Relaxed structures: Im-3m Mo(110) on Fm-3m NdS(100)

12 cells of Mo(110) on 5 of NdS(100), with [001] along [01-3]; the film is strained by +1.8% and −4.0% in the plane and +0.8% along its normal. The learned potential PET-MAD placed the film on the substrate, for up to three pairs of terminations. DFT then relaxed up to 6 Å on each side of the interface, with the rest of the substrate held and the rest of the film rigid, and the same atoms of each slab alone.

The interface (Mo72Nd25S25), relaxed in r2SCAN+rVV10:
122
Lattice="4.0555 8.111 0 -8.111 4.0555 0 0 0 40.32" pbc="T T F"
S -2.027 2.035 7.339
S -6.082 6.091 7.339
S -2.027 6.091 7.339
S 2.029 6.091 7.339
S -2.027 10.146 7.339
Nd 0 0.007 7.598
Nd -4.056 4.062 7.598
Nd 0 4.062 7.598
Nd -4.056 8.118 7.598
Nd 0 8.118 7.598
S 0 0.006 10.427
Nd -2.027 2.033 10.409
S -4.056 4.062 10.427
S 0 4.062 10.427
Nd -6.082 6.089 10.409
Nd -2.027 6.089 10.409
Nd 2.029 6.089 10.409
S -4.056 8.117 10.427
S 0 8.117 10.427
Nd -2.027 10.144 10.409
Nd 0 0 13.366
S -2.028 2.028 13.366
Nd -4.056 4.056 13.366
Nd 0 4.055 13.366
S -6.083 6.083 13.366
S -2.028 6.083 13.366
S 2.028 6.083 13.366
Nd -4.056 8.111 13.366
Nd 0 8.111 13.366
S -2.028 10.139 13.366
S -4.043 4.072 16.216
S -0.001 4.064 16.196
Nd -6.091 6.087 16.246
S -4.044 8.112 16.165
S 0.021 8.108 16.198
Nd -2.001 10.141 16.243
S -4.046 12.156 16.216
Nd -2.005 6.092 16.341
Nd 2.029 6.081 16.337
Nd -2.017 2.029 16.352
S -6.066 6.137 19.029
Nd -4.039 8.12 18.983
S -2.003 10.096 19.023
Nd 0.005 4.045 19.057
Nd -8.056 4.053 19.083
Nd -4.074 4.069 19.083
Nd 0.043 8.139 19.061
S -2.003 2.039 19.378
S -2.047 6.096 19.436
S 2.085 6.085 19.459
Mo -6.034 6.574 21.542
Mo -1.992 9.709 21.53
Mo -3.321 1.903 21.699
Mo -0.652 2.211 21.703
Mo -1.954 4.628 21.767
Mo 0.784 4.941 21.812
Mo -3.384 6.927 21.761
Mo -0.694 7.288 21.828
Mo 2.043 7.6 21.775
Mo -4.637 9.353 21.761
Mo -7.379 3.947 21.928
Mo -4.693 4.224 21.931
Mo -1.331 0.889 23.933
Mo -2.635 3.226 23.933
Mo 0.061 3.573 23.923
Mo -1.302 5.933 23.949
Mo 1.392 6.292 23.948
Mo -5.355 7.965 23.902
Mo -2.667 8.319 23.904
Mo 0.026 8.656 23.925
Mo -5.344 2.862 23.958
Mo -6.733 5.31 23.957
Mo -4.023 5.618 23.963
Mo -3.996 10.665 23.961
Mo -3.333 1.891 26.182
Mo -0.631 2.226 26.181
Mo -7.389 3.924 26.179
Mo -4.687 4.25 26.179
Mo -1.98 4.59 26.171
Mo 0.723 4.925 26.177
Mo -6.037 6.633 26.181
Mo -3.334 6.958 26.172
Mo -0.632 7.303 26.177
Mo 2.072 7.638 26.17
Mo -4.685 9.326 26.172
Mo -1.983 9.652 26.181
Mo -1.306 0.876 28.413
Mo -5.361 2.904 28.413
Mo -2.658 3.242 28.413
Mo 0.046 3.58 28.413
Mo -6.713 5.27 28.413
Mo -4.009 5.608 28.413
Mo -1.306 5.946 28.413
Mo 1.398 6.284 28.413
Mo -5.361 7.973 28.413
Mo -2.658 8.311 28.413
Mo 0.046 8.649 28.413
Mo -4.009 10.677 28.413
Mo -3.334 1.89 30.654
Mo -0.631 2.228 30.654
Mo -7.39 3.918 30.654
Mo -4.686 4.256 30.654
Mo -1.982 4.594 30.654
Mo 0.721 4.932 30.654
Mo -6.038 6.622 30.654
Mo -3.334 6.96 30.654
Mo -0.631 7.298 30.654
Mo 2.073 7.635 30.654
Mo -4.686 9.325 30.654
Mo -1.982 9.663 30.654
Mo -1.31 0.879 32.786
Mo -5.365 2.907 32.786
Mo -2.661 3.245 32.786
Mo 0.042 3.583 32.786
Mo -6.717 5.273 32.786
Mo -4.013 5.611 32.786
Mo -1.31 5.949 32.786
Mo 1.394 6.287 32.786
Mo -5.365 7.977 32.786
Mo -2.661 8.314 32.786
Mo 0.042 8.652 32.786
Mo -4.013 10.68 32.786

The strained slab of Im-3m Mo(110) alone (Mo72), relaxed in r2SCAN+rVV10:
72
Lattice="4.0555 8.111 0 -8.111 4.0555 0 0 0 24" pbc="T T F"
Mo -3.293 1.897 6.513
Mo -0.589 2.235 6.513
Mo -7.348 3.925 6.513
Mo -4.645 4.263 6.513
Mo -1.941 4.601 6.513
Mo 0.762 4.939 6.513
Mo -5.997 6.628 6.513
Mo -3.293 6.967 6.513
Mo -0.589 7.304 6.513
Mo 2.114 7.642 6.514
Mo -4.645 9.332 6.513
Mo -1.941 9.67 6.514
Mo -1.265 0.883 8.637
Mo -5.32 2.911 8.637
Mo -2.617 3.249 8.637
Mo 0.087 3.587 8.637
Mo -6.672 5.277 8.637
Mo -3.968 5.615 8.637
Mo -1.265 5.952 8.637
Mo 1.439 6.291 8.637
Mo -5.32 7.98 8.636
Mo -2.617 8.318 8.637
Mo 0.087 8.656 8.637
Mo -3.969 10.684 8.637
Mo -3.293 1.897 10.879
Mo -0.589 2.235 10.879
Mo -7.349 3.924 10.879
Mo -4.645 4.263 10.879
Mo -1.942 4.6 10.879
Mo 0.763 4.939 10.879
Mo -5.997 6.628 10.879
Mo -3.293 6.967 10.879
Mo -0.59 7.304 10.879
Mo 2.115 7.643 10.879
Mo -4.645 9.332 10.879
Mo -1.941 9.67 10.879
Mo -1.265 0.883 13.115
Mo -5.32 2.911 13.115
Mo -2.617 3.249 13.115
Mo 0.087 3.587 13.115
Mo -6.672 5.277 13.115
Mo -3.968 5.614 13.115
Mo -1.265 5.952 13.115
Mo 1.439 6.29 13.115
Mo -5.32 7.98 13.115
Mo -2.617 8.318 13.115
Mo 0.087 8.656 13.115
Mo -3.968 10.684 13.115
Mo -3.293 1.897 15.356
Mo -0.59 2.235 15.356
Mo -7.349 3.925 15.356
Mo -4.645 4.263 15.356
Mo -1.941 4.601 15.356
Mo 0.762 4.939 15.356
Mo -5.997 6.628 15.356
Mo -3.293 6.966 15.356
Mo -0.59 7.304 15.356
Mo 2.114 7.642 15.356
Mo -4.645 9.332 15.356
Mo -1.941 9.67 15.356
Mo -1.269 0.886 17.488
Mo -5.324 2.914 17.488
Mo -2.62 3.252 17.488
Mo 0.083 3.59 17.488
Mo -6.676 5.28 17.488
Mo -3.972 5.618 17.488
Mo -1.269 5.956 17.488
Mo 1.435 6.294 17.488
Mo -5.324 7.983 17.488
Mo -2.62 8.321 17.488
Mo 0.083 8.659 17.488
Mo -3.972 10.687 17.488
